Relaxed structures from a DFT study of an O vacancy near the interface of Al2O3 on Al0.25Ga0.75N(0001)

They can include metastable forms and reference structures, such as a clean host or a free molecule. Learned potentials proposed many of the starting structures, and made any amorphous part.

A periodic cell (Al142Ga112H8N150O157), relaxed in HSE06:
569
Lattice="11.037 11.47 0 -11.92 11.47 0 -0.3357 -0.4538 23.5157" pbc="T T T"
N -8.441 12.34 0.011
N 3.041 12.369 0.016
N 5.136 14.658 0.048
N 0.356 21.549 0.046
N 2.515 3.996 0.126
N -0.535 4.8 0.121
N -3.638 5.502 0.079
N 0.789 10.102 0.068
N -6.365 14.635 0.059
N 2.094 15.472 0.12
N -0.975 16.247 0.145
N -4.103 16.943 0.106
N 0.353 1.68 0.198
N 4.69 6.292 0.215
N -4.565 8.595 0.191
N 6.893 8.594 0.2
N -0.094 13.155 0.216
N -3.21 13.861 0.176
N 8.286 13.872 0.154
N 4.26 17.766 0.213
N -1.905 19.316 0.22
N 1.724 7.087 0.287
N -1.445 7.85 0.332
N -7.536 9.326 0.262
N 3.932 9.34 0.259
N -2.376 10.922 0.337
N 9.111 10.92 0.312
N -5.395 11.628 0.331
N 6.085 11.64 0.32
N 1.291 18.546 0.298
Al -6.765 12.914 0.735
Al 4.727 12.934 0.73
Ga -9.742 13.641 0.723
Ga 1.731 13.657 0.732
Ga -4.59 15.171 0.715
Ga 6.914 15.192 0.693
Ga -1 3.006 0.753
Ga 1.215 5.258 0.81
Ga -1.91 6.006 0.816
Ga -4.948 6.767 0.787
Ga -8.927 10.612 0.759
Ga 2.553 10.635 0.762
Ga -0.534 11.345 0.817
Ga -1.457 14.472 0.773
Ga -7.615 15.933 0.772
Ga 3.875 15.942 0.779
Ga 0.775 16.723 0.813
Ga -2.353 17.491 0.782
Ga -5.4 18.234 0.787
Ga -0.127 19.804 0.809
Ga -0.967 22.8 0.789
Al 3.474 7.581 0.853
Ga 0.348 8.36 0.856
Ga -2.821 9.094 0.907
Ga 8.669 9.076 0.857
Al -5.823 9.832 0.874
Al 5.653 9.843 0.865
Al -3.65 12.183 0.897
Al 7.842 12.186 0.871
Al 3.033 19.045 0.859
N -0.964 2.972 2.706
N 4.306 4.489 2.731
N -4.964 6.8 2.744
N 6.512 6.795 2.74
N 3.39 7.564 2.739
N 5.651 9.896 2.748
N -8.935 10.663 2.722
N 2.544 10.675 2.724
N 10.947 11.369 2.736
N -6.759 12.857 2.68
N 4.723 12.87 2.674
N -9.77 13.637 2.7
N 1.706 13.642 2.707
N -1.414 14.435 2.723
N -4.533 15.187 2.705
N 6.953 15.2 2.69
N 3.87 15.963 2.735
N -2.313 17.487 2.749
N 2.951 19.03 2.744
N 1.235 5.305 2.763
N -1.871 6.016 2.77
N 0.387 8.31 2.798
N -2.762 9.089 2.824
N 8.723 9.085 2.788
N -5.827 9.887 2.759
N -0.539 11.372 2.76
N -3.688 12.147 2.773
N 7.797 12.155 2.75
N 0.795 16.767 2.765
N -0.063 19.771 2.769
Ga 0.362 1.694 3.347
Ga 2.542 3.974 3.346
Ga 3.862 9.369 3.345
Al -5.428 11.648 3.348
Al 6.059 11.657 3.329
Al -8.486 12.395 3.338
Al 2.996 12.406 3.339
Ga 8.293 13.946 3.345
Ga -6.295 14.658 3.324
Ga 5.194 14.669 3.323
Ga -4.09 16.972 3.348
Ga -0.533 4.749 3.382
Ga -3.652 5.507 3.361
Ga 4.743 6.282 3.351
Al 1.676 7.047 3.378
Ga -1.414 7.808 3.388
Ga -4.533 8.578 3.415
Ga 6.951 8.58 3.383
Ga -7.62 9.362 3.357
Ga 0.802 10.118 3.4
Ga -2.321 10.888 3.401
Ga 9.161 10.885 3.366
Ga -0.081 13.169 3.364
Ga -3.192 13.939 3.363
Ga 2.104 15.447 3.353
Ga -0.978 16.218 3.376
Ga 4.303 17.757 3.365
Al 1.23 18.514 3.367
Ga -1.857 19.275 3.373
Ga 0.358 21.575 3.384
N -5.403 11.644 5.249
N 6.084 11.65 5.23
N 0.316 1.724 5.306
N -2.692 2.481 5.305
N 2.544 3.977 5.301
N -0.549 4.711 5.342
N -3.667 5.549 5.316
N -6.688 6.315 5.325
N 4.792 6.311 5.308
N 1.666 7.036 5.278
N -1.442 7.84 5.339
N 6.99 8.561 5.335
N -7.643 9.379 5.31
N 3.842 9.385 5.295
N -10.651 10.123 5.336
N 0.826 10.127 5.346
N 9.177 10.842 5.321
N -8.516 12.365 5.257
N 2.965 12.369 5.258
N -0.125 13.191 5.323
N -3.136 13.94 5.319
N -6.279 14.681 5.281
N 5.206 14.689 5.282
N 2.106 15.445 5.305
N -0.988 16.171 5.339
N -4.104 17.009 5.306
N 1.224 18.5 5.27
N -1.879 19.306 5.33
N -4.491 8.561 5.366
N -2.304 10.837 5.354
Ga -0.086 -0.081 5.945
Ga 2.1 2.192 5.943
Al -0.97 2.961 5.938
Ga -4.057 3.737 5.913
Ga 4.321 4.504 5.893
Ga -1.872 6.029 5.924
Al -4.951 6.806 5.92
Al 6.532 6.805 5.889
Ga -8.06 7.576 5.936
Ga 3.432 7.58 5.914
Ga 0.35 8.327 5.939
Al -2.744 9.084 5.937
Al 8.734 9.091 5.899
Ga -5.852 9.864 5.922
Ga 5.638 9.867 5.896
Al -8.927 10.63 5.925
Al 2.556 10.629 5.916
Ga -3.636 12.146 5.928
Ga 7.852 12.153 5.904
Ga -6.746 12.898 5.905
Ga 4.742 12.9 5.89
Ga -4.506 15.197 5.908
Ga 3.877 15.977 5.902
Ga -2.308 17.489 5.913
Ga -0.081 19.792 5.934
Ga 1.225 5.255 5.952
Ga -0.528 11.389 5.967
Ga 1.658 13.665 5.954
Al -1.416 14.426 5.95
Ga 0.785 16.721 5.954
N -0.968 2.916 7.85
N 4.281 4.495 7.837
N -4.947 6.808 7.809
N 6.539 6.805 7.776
N -2.722 9.098 7.833
N 8.749 9.116 7.788
N 5.598 9.873 7.845
N -8.9 10.613 7.827
N 2.581 10.598 7.813
N 4.738 12.915 7.839
N 3.832 15.965 7.847
N -0.047 -0.041 7.904
N 2.072 2.234 7.922
N -4.026 3.709 7.865
N 1.261 5.231 7.931
N -1.853 6.019 7.867
N -8.06 7.61 7.9
N 3.443 7.619 7.87
N 0.359 8.316 7.89
N -5.899 9.87 7.869
N -0.488 11.419 7.928
N -3.634 12.171 7.884
N 7.857 12.186 7.863
N -6.753 12.921 7.857
N 1.628 13.697 7.937
N -1.418 14.371 7.865
N -4.476 15.161 7.858
N 0.823 16.684 7.931
N -2.281 17.474 7.859
N -0.063 19.78 7.888
Al -2.715 2.455 8.449
Ga -6.72 6.298 8.436
Ga 4.771 6.297 8.412
Ga -4.516 8.622 8.444
Ga 6.972 8.611 8.414
Ga -6.279 14.708 8.448
Ga 5.202 14.709 8.423
Ga -4.076 16.984 8.424
Ga -1.858 19.289 8.437
Al 0.343 1.704 8.527
Al 2.583 3.976 8.482
Ga -0.563 4.726 8.506
Ga -3.63 5.531 8.47
Ga 1.691 7.055 8.513
Ga -1.411 7.799 8.509
Al -7.627 9.37 8.484
Al 3.874 9.374 8.459
Ga -10.658 10.105 8.52
Ga 0.828 10.094 8.53
Ga -2.281 10.889 8.497
Ga 9.203 10.894 8.473
Ga -5.419 11.658 8.501
Ga 6.082 11.656 8.475
Ga -8.512 12.396 8.514
Ga 2.976 12.381 8.482
Al -0.105 13.162 8.547
Al -3.171 13.912 8.464
Al 2.138 15.44 8.513
Ga -0.98 16.176 8.515
Ga 1.23 18.484 8.569
N -2.678 2.479 10.334
N 4.793 6.275 10.335
N 2.667 3.993 10.397
N -3.657 5.551 10.421
N -6.708 6.276 10.361
N -4.535 8.71 10.378
N 6.952 8.677 10.351
N -7.637 9.4 10.385
N 3.889 9.404 10.361
N -2.251 10.891 10.44
N 9.23 10.897 10.415
N 6.058 11.657 10.438
N 2.977 12.329 10.438
N -3.154 13.922 10.35
N 5.195 14.737 10.355
N -6.289 14.753 10.391
N 2.233 15.426 10.435
N -4.1 16.998 10.363
N -1.86 19.284 10.355
N 0.327 1.719 10.479
N -0.593 4.717 10.48
N 1.714 7.034 10.495
N -1.399 7.774 10.46
N 0.888 10.046 10.498
N -10.617 10.081 10.483
N -5.464 11.67 10.453
N -8.529 12.377 10.491
N -0.125 13.159 10.507
N -1.025 16.144 10.493
N 1.222 18.427 10.583
Ga -4.049 3.723 10.904
Ga 1.245 5.207 10.902
Ga 6.537 6.854 10.943
Ga -4.484 15.196 10.937
Al -1.004 2.952 11.043
Al 4.4 4.565 10.997
Ga -4.969 6.879 10.969
Ga -8.006 7.581 11.011
Ga 3.524 7.593 10.971
Ga -2.721 9.12 10.996
Ga 8.748 9.121 10.978
Al -5.892 9.912 10.995
Al 5.633 9.891 10.963
Ga 7.867 12.162 11.044
Ga -6.767 12.994 11.033
Ga 4.73 12.967 10.966
Ga 1.693 13.64 11.031
Al 3.974 16.013 10.99
Ga -2.351 17.511 10.962
Ga 2.11 2.243 11.064
Al -8.92 10.617 11.119
Al 2.601 10.591 11.104
Ga -11.969 11.339 11.133
Ga -0.482 11.285 11.143
Ga -3.645 12.143 11.083
Al -1.488 14.386 11.074
Ga 0.78 16.562 11.127
Ga -0.116 19.767 11.088
Ga -1.932 6.029 11.177
Ga 0.361 8.267 11.152
H -3.7 12.067 12.615
H 7.897 12.184 12.583
O 1.149 4.997 12.737
O 6.678 7.232 12.738
O -4.853 7.396 12.726
O 5.44 9.846 12.717
O -6.16 9.94 12.739
O 6.935 14.849 12.737
O -7.57 7.483 12.801
O 3.93 7.487 12.775
O -2.372 9 12.818
O 4.395 13.465 12.775
O -4.502 15.018 12.802
O 0.761 15.667 12.81
O -7.202 16.239 12.772
O 4.383 16.207 12.759
O -2.643 17.78 12.787
O -2.992 20.553 12.821
O -1.041 2.989 12.878
O -0.188 10.742 12.947
O -8.896 10.829 12.916
O 2.709 10.752 12.916
O -7.082 13.542 12.857
O -1.61 14.236 12.887
O -0.456 19.687 12.922
O 1.95 2.451 13.005
O -2.461 6.155 13.014
O -11.762 10.963 12.982
O 1.551 13.265 12.968
O 0.271 7.915 13.071
Al -3.295 7.701 13.558
Al 0.053 14.098 13.627
Al 5.293 14.827 13.605
Al -3.698 19.074 13.557
Al 0.56 3.539 13.672
Al 5.415 8.228 13.685
Al -6.138 8.34 13.706
Al -6.15 14.938 13.659
Al -1.137 18.195 13.656
Al -2.7 2.888 13.755
Al 4 6.056 13.81
Al 0.841 6.389 13.792
Al 4.274 10.635 13.809
Al 3.694 17.51 13.777
Al -1.434 20.948 13.821
Al -0.869 9.265 13.93
Al -7.321 10.767 13.853
Al 3.053 13.416 13.953
Al -8.497 13.656 13.98
Al -3.161 14.525 13.961
Al 1.19 11.252 14.097
Al -10.331 11.255 14.207
Al 0.602 16.591 14.351
O -0.367 5.438 14.637
O -3.258 12.832 14.613
O 8.23 12.791 14.619
O 2.42 6.183 14.658
O 7.012 8.531 14.746
O -4.486 8.626 14.749
O 2.245 17.206 14.695
Al -2.143 5.752 14.803
O -6.361 11.927 14.817
O 5.019 11.92 14.788
O -0.128 12.537 14.792
O 3.759 14.804 14.846
O -2.176 19.155 14.835
O -6.303 6.842 14.9
O 5.15 6.752 14.911
O -7.252 9.333 14.882
O 4.356 9.268 14.884
O -7.636 14.97 14.898
O -1.9 7.654 15.002
O -8.791 12.191 14.988
O 0.444 0.904 15.073
O -2.442 4 15.053
O 0.725 9.822 15.141
O -1.98 10.268 15.091
O 9.443 10.299 15.104
O 2.573 12.138 15.105
O 6.286 14.408 15.073
O -4.996 14.535 15.099
Al -1.823 11.994 15.219
Al 9.729 12.016 15.246
O 0.252 14.923 15.203
O 0.254 21.254 15.154
O -2.548 15.512 15.311
O 0.851 3.41 15.418
Al -4.859 12.616 15.439
Al 6.553 12.598 15.425
O -3.944 5.893 15.566
Al -3.44 9.591 15.829
Al 7.959 9.646 15.792
O -4.36 17.427 15.896
Al -4.943 7.302 16.012
Al 6.493 7.275 16.057
O 0.184 17.279 16.128
Al -3.979 4.174 16.177
Al -0.123 4.776 16.341
Al -4.316 15.75 16.338
Al 2.356 6.36 16.433
O -4.172 11.066 16.395
O 7.177 11.067 16.365
Al -7.407 12.234 16.366
Al 3.991 12.233 16.392
Al -1.192 16.14 16.353
Al 1.847 17.712 16.363
Al 0.541 1.981 16.585
Al -7.532 8.994 16.556
Al 4.025 9.033 16.562
Al 0.068 13.501 16.553
Al 3.865 15.299 16.571
Al -2.38 18.946 16.608
O 2.489 8.136 16.681
O -1.611 12.805 16.744
Al -7.531 15.323 16.651
O 1.957 19.472 16.653
Al 0.45 20.572 16.749
O -1.182 1.322 16.786
O -1.732 5.726 16.84
Al 0.985 9.188 16.762
O 0.758 6.139 16.925
Al -1.84 7.506 16.912
O -3.493 8.232 16.986
O 8.046 8.334 16.957
O -5.764 12.842 17.023
O 5.644 12.832 17.023
O -6.2 7.951 17.208
O -8.121 13.73 17.163
O 3.328 13.747 17.216
O 5.446 15.888 17.203
O 3.292 5.132 17.296
O 5.295 7.96 17.253
O -0.67 8.805 17.294
O -7.541 10.653 17.282
O 3.932 10.657 17.302
O -5.968 15.811 17.337
O 2.745 16.539 17.326
O -2.089 17.387 17.304
O -1.139 20.024 17.372
O -0.225 3.437 17.562
O -0.637 14.921 17.558
O -3.009 3.729 17.669
O -3.339 15.261 17.799
Al -4.759 11.777 17.919
Al 6.664 11.785 17.921
O 0.97 12.728 17.869
Al -1.899 2.399 17.962
O -10.442 12.805 18.026
Al -2.311 13.859 17.993
O -9.931 9.788 18.299
O 1.561 9.82 18.371
Al -2.406 5.269 18.561
O -3.43 12.583 18.648
O 8.015 12.575 18.623
Al -8.69 13.695 18.838
Al -2.872 16.829 18.827
O -1.761 7.152 18.87
Al -6.422 7.587 18.929
Al 2.951 13.756 18.941
Al 5.039 7.58 18.976
Al -1.216 9.208 18.981
Al 5.453 16.041 19.021
O -5.587 10.723 19.069
O 5.857 10.733 19.09
Al -10.451 11.348 19.076
Al 1.05 11.416 19.06
Al -6.064 15.997 19.133
Al -1.74 20.544 19.064
O -1.117 22.319 19.137
O 2.078 3.6 19.218
O -7.76 8.729 19.2
O -2.812 10.031 19.225
O 8.628 10.034 19.233
Al -7.407 10.572 19.194
Al 4.039 10.569 19.213
O -0.651 10.918 19.202
Al 2.467 16.687 19.232
O 1.186 18.015 19.226
Al 0.249 3.361 19.344
Al 2.9 5.224 19.261
O 4.623 5.917 19.344
O 3.712 8.731 19.265
O 1.673 15.023 19.263
O 4.192 17.391 19.281
O 1.674 6.577 19.377
Al -0.164 14.834 19.374
O -0.949 2.048 19.472
O -0.857 4.856 19.505
Al 1.918 8.381 19.538
Al 9.377 11.823 19.529
O -8.54 11.979 19.466
O 2.919 12.015 19.453
O -1.35 13.522 19.485
O -2.301 18.68 19.544
Al 1.497 19.843 19.491
O -3.965 5.145 19.572
Al -2.087 11.855 19.583
O -7.176 14.646 19.577
O 4.41 14.681 19.567
O -1.255 16.318 19.629
Al -0.193 6.585 19.697
Al -4.391 9.62 19.725
O -4.45 16.584 19.69
O -5.007 8.029 19.8
O 6.463 8.033 19.822
Al 7.056 9.634 19.751
Al -0.602 18.055 19.858
O 0.104 8.439 19.961
O -0.263 19.914 19.983
O -10.352 11.096 20.99
O 1.122 11.148 21.017
O 0.515 3.52 21.222
O 2.999 5.038 21.19
O -7.505 10.513 21.175
O 3.949 10.538 21.18
O -5.222 13.487 21.246
O 6.278 13.472 21.242
O 2.577 16.536 21.16
O -9.403 8.55 21.328
O -2.653 12.003 21.301
O 8.834 11.995 21.271
O 0.106 14.943 21.254
O 2.023 8.607 21.355
O -8.56 13.653 21.438
O 2.982 13.683 21.4
O -2.56 3.778 21.478
Al -3.902 5.056 21.527
O -0.678 6.296 21.462
O -4.266 9.682 21.497
O 7.204 9.676 21.519
Al -8.762 11.824 21.53
Al -6.732 14.307 21.455
Al 4.813 14.342 21.475
O -2.994 15.238 21.517
O -6.187 16.125 21.467
O 5.34 16.169 21.455
O -3.474 6.852 21.607
O -6.663 7.559 21.593
O 4.784 7.56 21.604
O -1.476 9.206 21.629
Al 0.455 9.543 21.629
Al 2.715 11.851 21.555
Al -4.388 16.486 21.606
O -0.977 17.728 21.607
O -1.905 20.685 21.576
Al 0.033 20.962 21.611
Al -0.904 4.475 21.721
Al -1.312 15.916 21.749
O -3.989 18.273 21.674
Al 2.208 3.547 21.758
Al -4.868 7.997 21.759
Al 6.59 7.988 21.776
Al -3.607 13.513 21.801
Al 7.899 13.507 21.772
Al 1.8 15.028 21.751
Al -2.325 18.898 21.82
Al 4.425 5.812 21.862
Al -7.811 8.918 21.916
Al 3.644 8.931 21.91
Al 4.007 17.292 21.864
Al -1.863 7.468 22.022
Al -2.754 10.398 22.034
Al 8.739 10.391 22.006
H 0.009 1.21 22.694
H -0.436 12.687 22.712
H 1.358 6.656 22.784
H -5.699 11.153 22.823
H 5.781 11.163 22.812
H 0.916 18.1 22.796
